Relaxed point defects in Pt5ZrAl (P4/mmm)

Each is one defect in a periodic cell, named by the atoms that it adds and removes. Nearby atoms may have rearranged, and its site needn't be the most stable one. Unless it was free, the lattice is the bulk crystal's, which may come from another functional.

One Zr vacancy (Al8Pt40Zr7), relaxed in PBEsol:
55
Lattice="0 -7.9634 7.0607 -7.9634 0 7.0607 -15.9269 -15.9269 14.1213" pbc="T T T"
Pt -1.991 -3.987 5.051
Pt -3.987 -1.991 5.051
Zr -5.973 -5.973 7.061
Pt -7.958 -9.954 9.071
Pt -3.987 -9.954 9.071
Pt -9.954 -7.958 9.071
Pt -5.973 -7.96 9.064
Pt -7.96 -5.973 9.064
Pt -9.954 -3.987 9.071
Al -11.959 -11.959 10.608
Al -7.949 -7.949 10.608
Pt -9.954 -11.95 12.111
Pt -5.973 -11.949 12.118
Pt -11.95 -9.954 12.111
Pt -7.958 -9.954 12.111
Pt -9.954 -7.958 12.111
Pt -11.949 -5.973 12.118
Pt -5.973 -7.921 12.158
Pt -7.921 -5.973 12.158
Pt -15.911 -15.911 14.121
Pt -11.961 -15.911 14.121
Zr -9.977 -13.936 14.121
Pt -15.911 -11.961 14.121
Pt -11.961 -11.961 14.121
Pt -7.966 -11.942 14.121
Zr -13.936 -9.977 14.121
Zr -9.954 -9.954 14.121
Pt -11.942 -7.966 14.121
Pt -15.922 -17.918 16.131
Pt -11.95 -17.918 16.131
Pt -17.918 -15.922 16.131
Pt -13.936 -15.884 16.084
Pt -15.884 -13.936 16.084
Pt -11.988 -13.936 16.084
Pt -17.918 -11.95 16.131
Pt -13.936 -11.988 16.084
Al -15.913 -15.913 17.635
Al -11.959 -15.913 17.635
Al -15.913 -11.959 17.635
Al -11.959 -11.959 17.635
Al -15.913 -19.923 17.669
Al -19.923 -15.913 17.669
Pt -13.936 -19.951 19.219
Pt -15.922 -17.918 19.172
Pt -17.918 -15.922 19.172
Pt -13.936 -15.924 19.179
Pt -19.951 -13.936 19.219
Pt -15.924 -13.936 19.179
Zr -17.895 -21.899 21.182
Pt -19.906 -19.906 21.182
Zr -21.899 -17.895 21.182
Zr -17.918 -17.918 21.182
Pt -15.93 -15.93 21.182
Pt -19.912 -21.899 23.185
Pt -21.899 -19.912 23.185

One Pt vacancy (Al8Pt39Zr8), relaxed in PBEsol:
55
Lattice="0 -7.9634 7.0607 -7.9634 0 7.0607 -15.9269 -15.9269 14.1213" pbc="T T T"
Al -3.982 -3.982 3.53
Al 0 -3.982 3.53
Al -3.982 0 3.53
Pt -1.989 -3.991 5.061
Pt -3.991 -1.989 5.061
Pt -7.963 -7.963 7.061
Pt -3.96 -7.963 7.061
Zr -5.967 -5.967 7.061
Zr -1.953 -6.01 7.061
Pt -7.963 -3.96 7.061
Pt -3.982 -3.982 7.061
Zr -6.01 -1.953 7.061
Pt -7.963 -9.956 9.051
Pt -3.972 -9.952 9.06
Pt -9.956 -7.963 9.051
Pt -5.971 -7.963 9.051
Pt -7.963 -5.971 9.051
Pt -9.952 -3.972 9.06
Al -11.945 -11.945 10.591
Al -7.963 -11.945 10.591
Al -11.945 -7.963 10.591
Al -7.963 -7.963 10.584
Pt -9.952 -11.936 12.122
Pt -5.975 -11.936 12.122
Pt -11.936 -9.952 12.122
Pt -7.963 -9.935 12.131
Pt -9.935 -7.963 12.131
Pt -5.992 -7.963 12.131
Pt -11.936 -5.975 12.122
Pt -7.963 -5.992 12.131
Pt -11.967 -15.927 14.121
Zr -13.974 -13.974 14.121
Zr -9.96 -13.93 14.121
Pt -15.927 -11.967 14.121
Pt -11.945 -11.945 14.121
Zr -13.93 -9.96 14.121
Zr -9.917 -9.917 14.121
Pt -15.927 -17.898 16.112
Pt -11.955 -17.915 16.121
Pt -17.898 -15.927 16.112
Pt -13.956 -15.927 16.112
Pt -15.927 -13.956 16.112
Pt -11.955 -13.938 16.121
Pt -17.915 -11.955 16.121
Pt -13.938 -11.955 16.121
Al -15.927 -15.927 17.658
Pt -13.938 -19.918 19.183
Pt -15.927 -17.92 19.192
Pt -17.92 -15.927 19.192
Pt -13.934 -15.927 19.192
Pt -19.918 -13.938 19.183
Pt -15.927 -13.934 19.192
Zr -17.923 -17.923 21.182
Pt -19.899 -21.902 23.181
Pt -21.902 -19.899 23.181

One Al vacancy (Al7Pt40Zr8), relaxed in PBEsol:
55
Lattice="0 -7.9634 7.0607 -7.9634 0 7.0607 -15.9269 -15.9269 14.1213" pbc="T T T"
Al -3.982 -3.982 3.53
Pt -1.988 -3.983 5.057
Pt -3.983 -1.988 5.057
Zr -5.983 -5.983 7.024
Pt -3.982 -7.963 7.061
Pt -7.963 -3.982 7.061
Pt -3.982 -3.982 7.061
Pt -7.963 -9.956 9.057
Pt -3.983 -9.952 9.065
Pt -9.956 -7.963 9.057
Pt -5.971 -7.963 9.057
Pt -7.963 -5.971 9.057
Pt -9.952 -3.983 9.065
Al -11.945 -11.945 10.591
Al -7.963 -7.963 10.591
Pt -9.952 -11.944 12.117
Pt -5.975 -11.944 12.117
Pt -11.944 -9.952 12.117
Pt -7.963 -9.956 12.125
Pt -9.956 -7.963 12.125
Pt -5.971 -7.963 12.125
Pt -11.944 -5.975 12.117
Pt -7.963 -5.971 12.125
Pt -15.927 -15.927 14.138
Pt -11.945 -15.927 14.121
Zr -9.944 -13.947 14.085
Pt -15.927 -11.945 14.121
Pt -11.945 -11.945 14.121
Zr -13.947 -9.944 14.085
Zr -13.947 -13.947 14.158
Zr -9.944 -9.944 14.158
Pt -11.944 -17.915 16.125
Pt -11.944 -13.939 16.125
Pt -17.915 -11.944 16.125
Pt -13.939 -11.944 16.125
Pt -15.927 -17.861 16.182
Pt -17.861 -15.927 16.182
Pt -13.993 -15.927 16.182
Pt -15.927 -13.993 16.182
Al -15.927 -19.893 17.652
Al -19.893 -15.927 17.652
Al -11.961 -15.927 17.652
Al -15.927 -11.961 17.652
Pt -15.927 -17.861 19.122
Pt -17.861 -15.927 19.122
Pt -13.993 -15.927 19.122
Pt -15.927 -13.993 19.122
Pt -13.939 -19.91 19.178
Pt -19.91 -13.939 19.178
Zr -17.907 -17.907 21.146
Zr -17.907 -21.91 21.218
Zr -21.91 -17.907 21.218
Pt -15.927 -15.927 21.166
Pt -19.91 -21.902 23.186
Pt -21.902 -19.91 23.186
